Relaxed point defects in Rb4SnO3 (Pbca)

Each is one defect in a periodic cell, named by the atoms that it adds and removes. Nearby atoms may have rearranged, and its site needn't be the most stable one. Unless it was free, the lattice is the bulk crystal's, which may come from another functional.

One interstitial Rb atom (O48Rb65Sn16, charge +1), relaxed in r2SCAN+rVV10:
129
Lattice="13.3274 0 0 6.6637 -11.544 0 0 0 -19.7966" pbc="T T T"
Rb 9.99 -11.537 -19.782
Rb 14.789 -10.962 -19.072
Rb 8.399 -5.069 -19.006
Rb 15.108 -5.068 -18.921
Rb 7.465 -10.146 -18.811
Rb 11.591 -9.156 -18.687
Rb 11.815 -3.6 -18.727
Rb 17.65 -9.175 -18.596
Rb 5.15 -3.714 -18.609
O 6.891 -7.496 -18.416
O 9.608 -1.759 -18.368
O 13.682 -7.45 -18.318
O 2.933 -2.129 -18.064
O 5.56 -0.402 -18.037
O 10.869 -6.114 -17.899
O 4.165 -6.161 -17.782
O 12.204 -0.098 -17.765
O 9.584 -10.638 -16.958
Sn 5.9 -6.65 -16.814
Sn 12.561 -6.557 -16.827
Sn 3.97 -0.863 -16.791
Sn 10.554 -0.798 -16.805
O 6.849 -4.831 -16.659
O 13.439 -4.722 -16.659
O 16.127 -10.605 -16.635
Rb 9.149 -7.813 -16.575
Rb 7.383 -2.055 -16.601
Rb 13.965 -1.952 -16.561
Rb 15.72 -7.77 -16.386
Rb 13.417 -10.293 -15.793
Rb 3.055 -4.368 -15.771
Rb 9.784 -4.442 -15.769
Rb 6.77 -10.228 -15.6
Rb 10.163 -10.236 -13.923
Rb 16.771 -10.202 -13.877
Rb 6.436 -4.465 -13.89
Rb 13.107 -4.424 -13.863
Rb 12.493 -7.791 -13.098
Rb 4.14 -2.031 -13.068
Rb 10.792 -2.018 -13.088
O 13.044 -10.562 -13.033
Rb 5.807 -7.799 -13.043
O 3.556 -4.768 -12.994
O 10.221 -4.792 -13.027
O 6.384 -10.563 -12.944
Sn 9.261 -6.602 -12.846
Sn 15.922 -6.573 -12.805
Sn 0.703 -0.822 -12.808
Sn 7.353 -0.826 -12.846
O 9.057 -0.269 -11.858
O 7.562 -6.064 -11.838
O 14.212 -6.042 -11.818
O 2.417 -0.266 -11.84
O 10.299 -7.51 -11.322
O 16.951 -7.479 -11.271
O 6.34 -1.725 -11.301
O 13.011 -1.746 -11.289
Rb 8.103 -9.331 -10.979
Rb 14.744 -9.32 -11.001
Rb 8.537 -3.572 -11.001
Rb 15.205 -3.57 -10.959
Rb 11.548 -10.847 -10.663
Rb 11.75 -5.073 -10.665
Rb 18.193 -10.856 -10.639
Rb 5.101 -5.068 -10.65
Rb 8.467 -0.684 -9.152
Rb 8.236 -6.476 -9.136
Rb 14.914 -6.469 -9.122
Rb 1.788 -0.693 -9.122
Rb 4.798 -7.971 -8.785
Rb 11.457 -7.971 -8.825
Rb 5.23 -2.211 -8.806
Rb 11.918 -2.219 -8.788
O 6.997 -9.815 -8.481
O 13.649 -9.796 -8.501
O 9.714 -4.064 -8.517
O 3.036 -4.035 -8.465
O 12.453 -5.499 -7.969
O 10.917 -11.276 -7.946
O 17.606 -11.269 -7.932
O 5.772 -5.48 -7.949
Sn 12.632 -10.72 -6.98
Sn 10.744 -4.967 -6.982
Sn 19.309 -10.715 -6.938
Sn 4.074 -4.942 -6.941
O 9.781 -6.771 -6.791
O 16.44 -6.75 -6.758
O 6.954 -0.978 -6.845
O 13.618 -0.979 -6.753
Rb 9.197 -9.509 -6.716
Rb 15.868 -9.524 -6.701
Rb 7.53 -3.744 -6.747
Rb 14.171 -3.749 -6.69
Rb 6.898 -7.078 -5.896
Rb 13.558 -7.115 -5.922
Rb 3.17 -1.302 -5.858
Rb 9.89 -1.336 -5.914
Rb 6.565 -1.314 -4.189
Rb 10.284 -7.162 -4.017
Rb 16.878 -7.095 -4.018
Rb 13.246 -1.24 -3.993
Rb 10.942 -3.761 -3.401
Rb 12.699 -9.581 -3.228
Rb 5.948 -9.48 -3.181
Rb 4.187 -3.726 -3.217
O 10.53 -0.931 -3.156
O 13.223 -6.809 -3.126
O 6.486 -6.705 -3.125
Sn 9.364 -10.672 -2.991
Sn 16.105 -10.738 -2.984
Sn 14.102 -4.974 -2.96
Sn 7.438 -4.887 -2.976
O 3.738 -0.905 -2.837
O 14.453 -11.44 -2.028
O 9.171 -5.372 -2.003
O 15.794 -5.42 -1.888
O 7.771 -11.129 -1.745
O 10.41 -9.417 -1.717
O 12.982 -4.076 -1.47
O 17.048 -9.785 -1.414
O 6.445 -4.027 -1.382
Rb 8.194 -7.819 -1.18
Rb 9 -2.359 -1.193
Rb 14.848 -7.931 -1.057
Rb 1.753 -2.378 -1.106
Rb 5.851 -1.377 -0.981
Rb 11.559 -6.459 -0.864
Rb 4.94 -6.46 -0.78
Rb 11.872 -0.582 -0.72

One interstitial Rb atom (O48Rb65Sn16, charge -1), relaxed in r2SCAN+rVV10:
129
Lattice="13.3274 0 0 6.6637 -11.544 0 0 0 -19.7966" pbc="T T T"
Rb 8.213 -10.981 -19.106
Rb 14.876 -10.875 -19.08
Rb 8.276 -5.011 -19.081
Rb 15.021 -5.079 -19.016
Rb 11.607 -9.54 -18.879
Rb 5.045 -3.718 -18.859
Rb 18.034 -9.36 -18.759
Rb 11.834 -3.476 -18.79
O 9.685 -1.632 -18.551
O 6.848 -7.386 -18.536
O 13.441 -7.413 -18.509
O 3.006 -1.84 -18.464
O 4.041 -6.262 -18.021
O 5.796 -0.431 -17.976
O 12.403 -0.315 -17.941
O 10.801 -5.773 -17.625
Rb 9.157 -8.107 -17.166
Sn 5.732 -6.736 -16.907
Sn 12.518 -6.624 -16.862
Sn 4.1 -0.949 -16.945
Sn 10.663 -0.795 -16.92
O 9.823 -10.693 -16.816
O 16.372 -10.524 -16.752
Rb 7.484 -2.162 -16.683
Rb 15.674 -7.803 -16.565
O 13.636 -4.879 -16.587
O 6.319 -4.765 -16.644
Rb 14.2 -1.999 -16.644
Rb 3.406 -4.497 -15.875
Rb 13.454 -10.342 -15.806
Rb 6.682 -10.282 -15.734
Rb 8.731 -5.299 -15.706
Rb 11.404 -3.901 -15.391
Rb 10.074 -10.145 -14.053
Rb 16.826 -10.226 -13.996
Rb 14.032 -4.332 -13.785
Rb 6.236 -4.38 -13.728
Rb 5.953 -7.818 -13.203
Rb 12.516 -7.723 -13.113
Rb 4.12 -1.903 -13.122
O 13.037 -10.536 -13.025
O 10.215 -4.768 -12.995
O 6.451 -10.528 -12.945
O 3.49 -4.747 -12.948
Rb 10.815 -1.943 -12.925
Sn 16.043 -6.674 -12.772
Sn 0.741 -0.79 -12.817
Sn 7.355 -0.794 -12.834
Sn 9.321 -6.609 -12.7
O 7.561 -6.02 -11.801
O 2.441 -0.209 -11.815
O 9.045 -0.217 -11.821
O 14.337 -6.128 -11.739
O 6.334 -1.727 -11.3
O 13.079 -1.712 -11.252
O 17.089 -7.53 -11.236
O 10.332 -7.399 -11.096
Rb 8.109 -9.298 -10.959
Rb 14.738 -9.296 -10.995
Rb 8.547 -3.558 -10.972
Rb 15.272 -3.547 -10.816
Rb 11.533 -10.788 -10.689
Rb 18.196 -10.761 -10.675
Rb 11.852 -5.032 -10.703
Rb 5.111 -5.11 -10.593
Rb 14.907 -6.505 -9.052
Rb 8.277 -6.45 -9.1
Rb 8.45 -0.667 -9.137
Rb 1.778 -0.623 -9.127
Rb 5.231 -2.189 -8.802
Rb 11.897 -2.186 -8.797
Rb 4.817 -7.988 -8.739
Rb 11.502 -7.955 -8.733
O 13.68 -9.802 -8.454
O 9.701 -4.012 -8.455
O 7.009 -9.787 -8.434
O 3.054 -4.049 -8.41
O 10.929 -11.245 -7.966
O 17.596 -11.237 -7.962
O 5.779 -5.497 -7.916
O 12.451 -5.452 -7.946
Sn 12.628 -10.726 -6.947
Sn 19.292 -10.729 -6.931
Sn 4.091 -4.96 -6.891
Sn 10.749 -4.922 -6.935
O 6.919 -0.998 -6.802
O 13.584 -1 -6.8
Rb 9.22 -9.503 -6.681
Rb 15.86 -9.513 -6.688
O 16.443 -6.764 -6.728
O 9.794 -6.734 -6.746
Rb 7.502 -3.754 -6.686
Rb 14.166 -3.75 -6.665
Rb 6.897 -7.125 -5.897
Rb 3.142 -1.347 -5.942
Rb 9.797 -1.331 -5.931
Rb 13.504 -7.108 -5.848
Rb 6.451 -1.359 -4.059
Rb 13.096 -1.38 -4.053
Rb 10.183 -7.102 -3.987
Rb 16.835 -7.138 -3.988
Rb 5.837 -9.551 -3.268
Rb 12.463 -9.539 -3.215
O 6.416 -6.783 -3.172
Rb 4.118 -3.796 -3.243
Rb 10.757 -3.748 -3.223
O 3.539 -1.064 -3.191
O 10.195 -0.981 -3.181
O 13.006 -6.789 -3.075
Sn 9.25 -10.793 -3.011
Sn 15.89 -10.717 -3.013
Sn 7.37 -4.971 -2.992
Sn 13.98 -4.983 -2.967
O 7.539 -11.327 -2.022
O 14.201 -11.26 -1.989
O 15.688 -5.48 -1.959
O 9.044 -5.498 -1.926
O 10.274 -9.931 -1.457
O 16.944 -9.769 -1.524
O 6.319 -4.05 -1.489
O 12.947 -4.032 -1.463
Rb 8.079 -8.036 -1.163
Rb 1.852 -2.278 -1.169
Rb 8.513 -2.192 -1.173
Rb 14.752 -7.967 -1.091
Rb 5.095 -0.853 -0.862
Rb 4.842 -6.56 -0.848
Rb 11.723 -0.648 -0.843
Rb 11.494 -6.417 -0.687

One interstitial Rb atom (O48Rb65Sn16, atomic moments summing to 0.6 μB), relaxed in r2SCAN+rVV10:
129
Lattice="13.3274 0 0 6.6637 -11.544 0 0 0 -19.7966" pbc="T T T"
Rb 8.22 -10.968 -19.109
Rb 14.88 -10.887 -19.081
Rb 8.279 -4.992 -19.081
Rb 15.016 -5.084 -19.026
Rb 11.617 -9.55 -18.871
Rb 5.046 -3.705 -18.861
Rb 18.048 -9.348 -18.767
Rb 11.838 -3.489 -18.802
O 6.876 -7.379 -18.517
O 13.436 -7.417 -18.497
O 3.004 -1.832 -18.456
O 9.678 -1.666 -18.501
O 4.051 -6.258 -18.018
O 5.8 -0.446 -17.954
O 12.41 -0.304 -17.924
O 10.797 -5.785 -17.624
Rb 9.188 -8.108 -17.159
Sn 5.74 -6.723 -16.914
Sn 12.521 -6.62 -16.855
Sn 4.094 -0.947 -16.936
Sn 10.67 -0.773 -16.924
O 9.822 -10.688 -16.807
O 16.374 -10.516 -16.752
Rb 14.209 -2.004 -16.659
Rb 15.68 -7.805 -16.585
O 13.628 -4.873 -16.584
O 6.325 -4.754 -16.647
Rb 7.488 -2.156 -16.648
Rb 3.402 -4.495 -15.89
Rb 13.448 -10.329 -15.806
Rb 6.725 -10.247 -15.753
Rb 8.721 -5.327 -15.695
Rb 11.384 -3.899 -15.419
Rb 16.816 -10.209 -13.975
Rb 10.099 -10.133 -14.043
Rb 14.012 -4.356 -13.775
Rb 6.245 -4.372 -13.714
Rb 5.94 -7.819 -13.204
Rb 12.513 -7.729 -13.104
Rb 4.106 -1.914 -13.126
O 6.407 -10.55 -12.974
O 13.05 -10.535 -13.033
O 3.49 -4.753 -12.962
O 10.209 -4.756 -13.015
Rb 10.822 -1.944 -12.919
Sn 7.361 -0.795 -12.85
Sn 16.037 -6.67 -12.763
Sn 0.73 -0.785 -12.813
Sn 9.325 -6.606 -12.712
O 7.566 -6.021 -11.817
O 2.434 -0.206 -11.839
O 9.046 -0.229 -11.829
O 14.331 -6.139 -11.737
O 6.324 -1.738 -11.338
O 13.077 -1.719 -11.262
O 17.094 -7.534 -11.248
O 10.335 -7.404 -11.117
Rb 8.098 -9.295 -10.97
Rb 14.743 -9.302 -10.99
Rb 8.543 -3.558 -10.969
Rb 15.272 -3.553 -10.813
Rb 11.539 -10.793 -10.688
Rb 18.195 -10.764 -10.662
Rb 11.844 -5.033 -10.695
Rb 5.111 -5.114 -10.589
Rb 8.274 -6.45 -9.097
Rb 8.451 -0.671 -9.133
Rb 1.781 -0.622 -9.129
Rb 14.903 -6.508 -9.045
Rb 5.239 -2.19 -8.807
Rb 11.903 -2.187 -8.789
Rb 4.813 -7.986 -8.735
Rb 11.495 -7.956 -8.738
O 13.677 -9.804 -8.467
O 9.702 -4.012 -8.463
O 7.005 -9.791 -8.448
O 3.058 -4.049 -8.417
O 10.928 -11.247 -7.971
O 17.592 -11.242 -7.96
O 5.78 -5.495 -7.918
O 12.45 -5.455 -7.948
Sn 12.626 -10.724 -6.956
Sn 19.292 -10.728 -6.939
Sn 4.092 -4.959 -6.894
Sn 10.747 -4.923 -6.94
O 6.917 -0.995 -6.803
O 13.591 -0.995 -6.798
Rb 9.215 -9.506 -6.684
Rb 15.856 -9.516 -6.685
O 16.444 -6.762 -6.729
O 9.795 -6.736 -6.749
Rb 7.504 -3.753 -6.684
Rb 14.169 -3.752 -6.664
Rb 6.894 -7.124 -5.896
Rb 13.499 -7.112 -5.851
Rb 3.143 -1.345 -5.941
Rb 9.796 -1.331 -5.928
Rb 6.449 -1.356 -4.063
Rb 13.097 -1.379 -4.055
Rb 10.178 -7.102 -3.992
Rb 16.835 -7.135 -3.995
Rb 5.829 -9.553 -3.268
Rb 12.461 -9.542 -3.22
O 6.425 -6.785 -3.162
Rb 4.117 -3.79 -3.244
Rb 10.76 -3.751 -3.23
O 3.537 -1.047 -3.182
O 10.193 -0.981 -3.171
O 13.004 -6.791 -3.075
Sn 9.25 -10.778 -2.994
Sn 15.888 -10.717 -3.004
Sn 7.374 -4.973 -2.98
Sn 13.979 -4.986 -2.965
O 7.537 -11.318 -2.013
O 14.197 -11.263 -1.98
O 15.688 -5.485 -1.958
O 9.049 -5.498 -1.913
O 16.94 -9.783 -1.503
O 6.323 -4.047 -1.478
O 12.946 -4.042 -1.455
O 10.269 -9.916 -1.432
Rb 8.068 -8.024 -1.16
Rb 1.851 -2.275 -1.172
Rb 8.521 -2.192 -1.169
Rb 14.747 -7.971 -1.097
Rb 4.838 -6.55 -0.856
Rb 5.097 -0.848 -0.863
Rb 11.729 -0.654 -0.842
Rb 11.49 -6.433 -0.7

Rb in place of one Sn atom (O48Rb65Sn15, charge -1), relaxed in r2SCAN+rVV10:
128
Lattice="13.3274 0 0 6.6637 -11.544 0 0 0 -19.7966" pbc="T T T"
Rb 8.222 -10.756 -19.079
Rb 14.888 -10.913 -19.04
Rb 8.542 -5.097 -19.017
Rb 15.139 -5.105 -19.032
Rb 18.11 -9.259 -18.799
Rb 11.441 -9.367 -18.731
Rb 11.889 -3.61 -18.721
Rb 5.218 -3.473 -18.63
O 7.012 -7.478 -18.41
O 13.682 -7.554 -18.305
O 9.699 -1.767 -18.329
O 2.972 -1.681 -18.313
O 4.27 -6.05 -17.863
O 12.408 -0.229 -17.87
O 10.955 -6.061 -17.784
O 5.736 -0.278 -17.796
Sn 5.976 -6.587 -16.878
Sn 12.654 -6.607 -16.796
Sn 4.021 -0.781 -16.803
Sn 10.734 -0.799 -16.846
O 16.402 -10.553 -16.678
O 9.745 -10.504 -16.659
O 13.617 -4.792 -16.657
Rb 9.189 -7.777 -16.597
Rb 15.898 -7.803 -16.58
O 6.958 -4.794 -16.644
Rb 7.49 -2.019 -16.577
Rb 14.115 -2.012 -16.608
Rb 6.866 -10.2 -15.818
Rb 13.534 -10.19 -15.805
Rb 3.139 -4.432 -15.816
Rb 9.821 -4.429 -15.784
Rb 10.189 -10.2 -13.913
Rb 16.854 -10.224 -13.926
Rb 6.467 -4.458 -13.927
Rb 13.149 -4.434 -13.911
Rb 5.849 -7.805 -13.126
Rb 12.516 -7.802 -13.097
Rb 4.15 -2.024 -13.116
Rb 10.815 -2.034 -13.11
O 6.426 -10.552 -13.012
O 13.1 -10.55 -12.999
O 3.56 -4.778 -13.025
O 10.24 -4.787 -12.984
Sn 0.721 -0.82 -12.851
Sn 9.285 -6.601 -12.824
Sn 15.939 -6.593 -12.848
Sn 7.382 -0.822 -12.835
O 7.572 -6.069 -11.832
O 14.238 -6.054 -11.836
O 2.424 -0.285 -11.841
O 9.092 -0.291 -11.838
O 10.312 -7.509 -11.28
O 16.978 -7.493 -11.315
O 6.347 -1.722 -11.298
O 13.014 -1.731 -11.315
Rb 8.105 -9.346 -10.995
Rb 14.79 -9.342 -10.986
Rb 8.54 -3.579 -10.991
Rb 15.212 -3.561 -11.004
Rb 18.218 -10.873 -10.674
Rb 11.551 -10.832 -10.669
Rb 5.107 -5.071 -10.696
Rb 11.766 -5.105 -10.648
Rb 8.218 -6.509 -9.106
Rb 14.867 -6.465 -9.122
Rb 1.779 -0.698 -9.128
Rb 8.431 -0.709 -9.126
Rb 4.789 -7.992 -8.834
Rb 11.438 -8.001 -8.752
Rb 5.171 -2.193 -8.819
Rb 11.877 -2.245 -8.802
O 6.973 -9.851 -8.494
O 13.655 -9.841 -8.476
O 9.663 -4.067 -8.473
O 3.004 -4.047 -8.498
O 17.554 -11.302 -7.982
O 10.904 -11.238 -7.953
O 5.761 -5.482 -8.013
O 12.394 -5.497 -7.907
Sn 19.261 -10.78 -6.971
Sn 4.066 -4.965 -6.981
Sn 12.621 -10.753 -6.939
Sn 10.684 -4.961 -6.914
O 16.442 -6.775 -6.844
Rb 7.467 -3.778 -6.756
O 6.872 -1.048 -6.794
O 13.562 -1.046 -6.816
Rb 15.863 -9.523 -6.675
O 9.728 -6.76 -6.742
Rb 14.153 -3.776 -6.664
Rb 9.172 -9.512 -6.642
Rb 6.738 -7.256 -5.911
Rb 3.135 -1.337 -5.903
Rb 9.782 -1.331 -5.864
Rb 13.547 -7.117 -5.837
Rb 16.799 -7.185 -4.004
Rb 13.166 -1.364 -4.008
Rb 10.215 -7.089 -3.885
Rb 6.349 -1.316 -3.896
O 6.113 -7.005 -3.337
Rb 7.42 -4.712 -3.327
Rb 4.092 -3.754 -3.28
Rb 5.749 -9.653 -3.203
Rb 12.473 -9.523 -3.168
O 3.553 -0.928 -3.202
O 13.153 -6.793 -3.101
Rb 10.951 -3.767 -3.081
O 10.15 -1.079 -3.125
Sn 9.214 -10.703 -2.952
Sn 15.882 -10.796 -2.936
Sn 14.112 -4.983 -2.913
O 7.563 -11.35 -1.93
O 14.174 -11.27 -1.936
O 15.8 -5.533 -1.922
O 9.411 -5.469 -1.794
O 16.899 -9.963 -1.369
O 10.239 -9.763 -1.438
O 13.142 -4.062 -1.354
O 5.995 -3.355 -1.44
Rb 8.024 -7.828 -1.272
Rb 14.846 -8.01 -1.059
Rb 8.498 -2.295 -1.06
Rb 2.01 -2.22 -1.073
Rb 5.072 -6.119 -0.887
Rb 11.746 -0.755 -0.763
Rb 5.089 -0.739 -0.765
Rb 11.67 -6.541 -0.708

Rb in place of one Sn atom (O48Rb65Sn15, charge +1), loosely relaxed in r2SCAN+rVV10:
128
Lattice="13.3274 0 0 6.6637 -11.544 0 0 0 -19.7966" pbc="T T T"
Rb 8.434 -5.107 -19.091
Rb 14.812 -10.85 -18.956
Rb 15.151 -5.057 -19.019
Rb 8.178 -11.008 -18.927
Rb 18.107 -9.268 -18.774
Rb 11.428 -9.448 -18.682
Rb 11.905 -3.547 -18.673
Rb 5.205 -3.459 -18.619
O 6.995 -7.475 -18.377
O 13.617 -7.518 -18.427
O 9.674 -1.704 -18.362
O 2.942 -1.787 -18.266
O 4.277 -6.055 -17.954
O 10.877 -6.057 -17.933
O 5.716 -0.346 -17.807
O 12.406 -0.26 -17.847
Sn 5.946 -6.56 -16.878
Sn 12.575 -6.61 -16.899
Sn 4.012 -0.838 -16.778
Sn 10.699 -0.772 -16.846
O 9.733 -10.557 -16.654
O 16.413 -10.498 -16.705
O 6.976 -4.786 -16.724
O 13.545 -4.815 -16.689
Rb 9.18 -7.793 -16.567
Rb 15.839 -7.764 -16.609
Rb 7.494 -2.03 -16.546
Rb 14.083 -2.047 -16.497
Rb 6.824 -10.193 -15.761
Rb 13.494 -10.213 -15.755
Rb 3.132 -4.45 -15.794
Rb 9.834 -4.438 -15.798
Rb 6.455 -4.437 -13.95
Rb 10.164 -10.204 -13.895
Rb 16.825 -10.19 -13.916
Rb 13.133 -4.459 -13.906
Rb 5.831 -7.79 -13.123
Rb 12.496 -7.777 -13.112
Rb 4.148 -2.018 -13.082
Rb 10.822 -2.008 -13.115
O 6.41 -10.56 -12.995
O 13.086 -10.529 -13.003
O 3.555 -4.759 -12.996
O 10.256 -4.785 -13.025
Sn 9.27 -6.583 -12.862
Sn 15.925 -6.569 -12.832
Sn 0.711 -0.826 -12.816
Sn 7.373 -0.799 -12.828
O 7.559 -6.025 -11.88
O 14.228 -6.04 -11.808
O 2.415 -0.279 -11.818
O 9.086 -0.264 -11.841
O 10.278 -7.492 -11.311
O 16.968 -7.482 -11.312
O 6.355 -1.695 -11.278
O 13.016 -1.727 -11.27
Rb 8.078 -9.343 -11.001
Rb 14.761 -9.307 -10.996
Rb 8.56 -3.545 -11.044
Rb 15.223 -3.559 -10.946
Rb 18.191 -10.868 -10.675
Rb 11.535 -10.818 -10.686
Rb 5.118 -5.098 -10.677
Rb 11.757 -5.07 -10.663
Rb 8.225 -6.502 -9.215
Rb 8.404 -0.668 -9.154
Rb 14.87 -6.44 -9.096
Rb 1.711 -0.658 -9.13
Rb 5.108 -2.169 -8.854
Rb 4.718 -8.03 -8.813
Rb 11.415 -7.979 -8.823
Rb 11.868 -2.211 -8.782
O 13.617 -9.802 -8.476
O 9.671 -4.058 -8.522
O 6.964 -9.769 -8.425
O 3.029 -4.038 -8.338
O 10.879 -11.252 -7.976
O 5.75 -5.581 -7.955
O 17.567 -11.254 -7.946
O 12.366 -5.479 -7.901
Sn 12.576 -10.728 -6.964
Rb 7.453 -3.69 -6.973
Sn 19.252 -10.718 -6.918
Sn 4.091 -5.03 -6.891
Sn 10.635 -4.966 -6.95
O 9.681 -6.776 -6.821
O 6.853 -1.009 -6.792
O 13.555 -0.981 -6.753
Rb 9.182 -9.57 -6.687
Rb 15.812 -9.55 -6.701
O 16.376 -6.786 -6.741
Rb 14.11 -3.762 -6.634
Rb 6.941 -7.167 -5.98
Rb 13.428 -7.14 -5.92
Rb 3.094 -1.368 -5.933
Rb 9.79 -1.33 -5.899
Rb 10.218 -7.293 -4.096
Rb 16.494 -7.244 -4.012
Rb 13.096 -1.272 -3.973
Rb 6.289 -1.102 -3.974
Rb 7.335 -4.276 -3.56
Rb 4.016 -3.662 -3.235
O 3.472 -1.017 -3.16
Rb 12.594 -9.463 -3.129
Rb 6.029 -9.279 -3.136
O 13.257 -6.815 -3.114
Rb 10.803 -3.913 -3.063
O 10.145 -1.19 -3.087
Sn 16.003 -10.823 -2.999
Sn 9.287 -10.726 -2.959
O 7.729 -6.794 -2.983
Sn 14.084 -4.958 -2.906
O 8.781 -5.981 -2.232
O 7.571 -11.181 -1.908
O 14.314 -11.185 -1.91
O 15.806 -5.489 -1.929
O 17.111 -9.831 -1.577
O 10.417 -9.887 -1.457
O 6.065 -3.458 -1.461
O 12.99 -4.127 -1.373
Rb 1.873 -2.186 -1.062
Rb 14.975 -8.012 -1.007
Rb 8.445 -2.128 -0.997
Rb 5.254 -6.14 -0.872
Rb 8.353 -8.22 -0.791
Rb 5.109 -0.787 -0.778
Rb 11.737 -0.686 -0.757
Rb 11.713 -6.624 -0.739

Rb in place of one Sn atom (O48Rb65Sn15, atomic moments summing to 0.5 μB), loosely relaxed in r2SCAN+rVV10:
128
Lattice="13.3274 0 0 6.6637 -11.544 0 0 0 -19.7966" pbc="T T T"
Rb 14.913 -10.92 -19.045
Rb 8.228 -10.691 -19.035
Rb 15.184 -5.081 -19.039
Rb 18.132 -9.281 -18.795
Rb 11.466 -9.301 -18.671
Rb 8.665 -5.113 -18.659
Rb 11.955 -3.557 -18.633
Rb 5.297 -3.528 -18.636
O 13.698 -7.487 -18.362
O 3.063 -1.7 -18.367
O 7.094 -7.578 -18.252
O 9.719 -1.779 -18.328
O 4.329 -6.072 -17.95
O 12.446 -0.267 -17.873
O 5.789 -0.268 -17.838
O 11.023 -6.06 -17.696
Sn 5.965 -6.607 -16.838
Sn 12.747 -6.591 -16.771
Sn 4.087 -0.794 -16.835
Sn 10.763 -0.807 -16.844
O 9.794 -10.531 -16.665
O 16.457 -10.548 -16.696
Rb 15.929 -7.81 -16.62
O 6.879 -4.772 -16.603
O 13.695 -4.768 -16.646
Rb 14.204 -1.98 -16.586
Rb 9.259 -7.809 -16.479
Rb 7.525 -2.007 -16.546
Rb 6.857 -10.176 -15.823
Rb 13.582 -10.194 -15.799
Rb 3.191 -4.461 -15.801
Rb 9.909 -4.404 -15.656
Rb 10.22 -10.219 -13.912
Rb 16.879 -10.209 -13.926
Rb 6.468 -4.447 -13.888
Rb 13.218 -4.407 -13.888
Rb 5.863 -7.798 -13.119
Rb 12.52 -7.788 -13.106
Rb 4.159 -2.018 -13.117
Rb 10.84 -2.018 -13.083
O 6.435 -10.545 -13.021
O 13.107 -10.55 -13.035
O 3.554 -4.768 -13.029
Sn 15.943 -6.591 -12.871
O 10.267 -4.787 -12.944
Sn 0.737 -0.805 -12.854
Sn 9.296 -6.597 -12.802
Sn 7.394 -0.817 -12.847
O 9.1 -0.274 -11.853
O 7.585 -6.069 -11.812
O 14.25 -6.066 -11.837
O 2.44 -0.266 -11.849
O 16.985 -7.504 -11.352
O 10.318 -7.522 -11.274
O 6.353 -1.705 -11.308
O 13.036 -1.711 -11.31
Rb 8.099 -9.337 -10.993
Rb 14.782 -9.32 -11.028
Rb 8.546 -3.57 -10.994
Rb 15.214 -3.565 -11.007
Rb 18.217 -10.868 -10.688
Rb 11.552 -10.772 -10.706
Rb 5.096 -5.074 -10.703
Rb 11.783 -5.121 -10.633
Rb 1.72 -0.67 -9.17
Rb 8.396 -0.662 -9.169
Rb 8.201 -6.516 -9.102
Rb 14.821 -6.483 -9.12
Rb 4.724 -8.005 -8.881
Rb 5.077 -2.13 -8.888
Rb 11.851 -2.251 -8.819
Rb 11.383 -7.972 -8.749
O 6.921 -9.819 -8.474
O 13.62 -9.77 -8.518
O 2.98 -4.06 -8.52
O 9.661 -4.093 -8.496
O 17.521 -11.321 -8
O 10.852 -11.17 -8.001
O 5.728 -5.504 -8.031
O 12.355 -5.5 -7.853
Sn 19.215 -10.796 -6.977
Sn 12.573 -10.682 -7
Sn 4.041 -4.966 -7.008
Rb 7.418 -3.68 -6.955
Sn 10.636 -4.945 -6.897
O 6.818 -0.975 -6.867
O 16.417 -6.777 -6.842
O 13.551 -1.043 -6.824
Rb 9.119 -9.49 -6.662
Rb 15.824 -9.527 -6.707
O 9.676 -6.743 -6.671
Rb 14.131 -3.769 -6.689
Rb 6.597 -7.362 -6.047
Rb 3.076 -1.258 -5.967
Rb 9.737 -1.302 -5.874
Rb 13.507 -7.104 -5.833
Rb 6.261 -1.111 -4.075
Rb 16.727 -7.207 -4.03
Rb 13.173 -1.328 -4.013
Rb 10.144 -7.107 -3.909
Rb 7.381 -4.914 -3.795
O 6.046 -7.071 -3.428
Rb 3.87 -3.677 -3.419
Rb 5.69 -9.688 -3.225
O 3.46 -0.903 -3.181
Rb 12.462 -9.469 -3.14
O 12.977 -6.737 -3.063
Rb 10.856 -3.716 -3.122
O 10.156 -1.067 -3.101
Sn 15.834 -10.809 -2.918
Sn 9.175 -10.637 -2.932
Sn 13.988 -4.955 -2.914
O 15.719 -5.487 -1.974
O 7.536 -11.262 -1.893
O 14.125 -11.317 -1.927
O 9.147 -5.237 -1.643
O 16.848 -9.938 -1.369
O 10.227 -9.682 -1.429
O 13.013 -4.033 -1.361
O 7.703 -4.972 -1.269
Rb 7.945 -7.765 -1.191
Rb 14.816 -7.976 -1.068
Rb 5.044 -6.194 -0.991
Rb 8.499 -2.332 -1.045
Rb 1.873 -2.162 -1.031
Rb 11.734 -0.731 -0.754
Rb 4.979 -0.573 -0.751
Rb 11.581 -6.448 -0.644
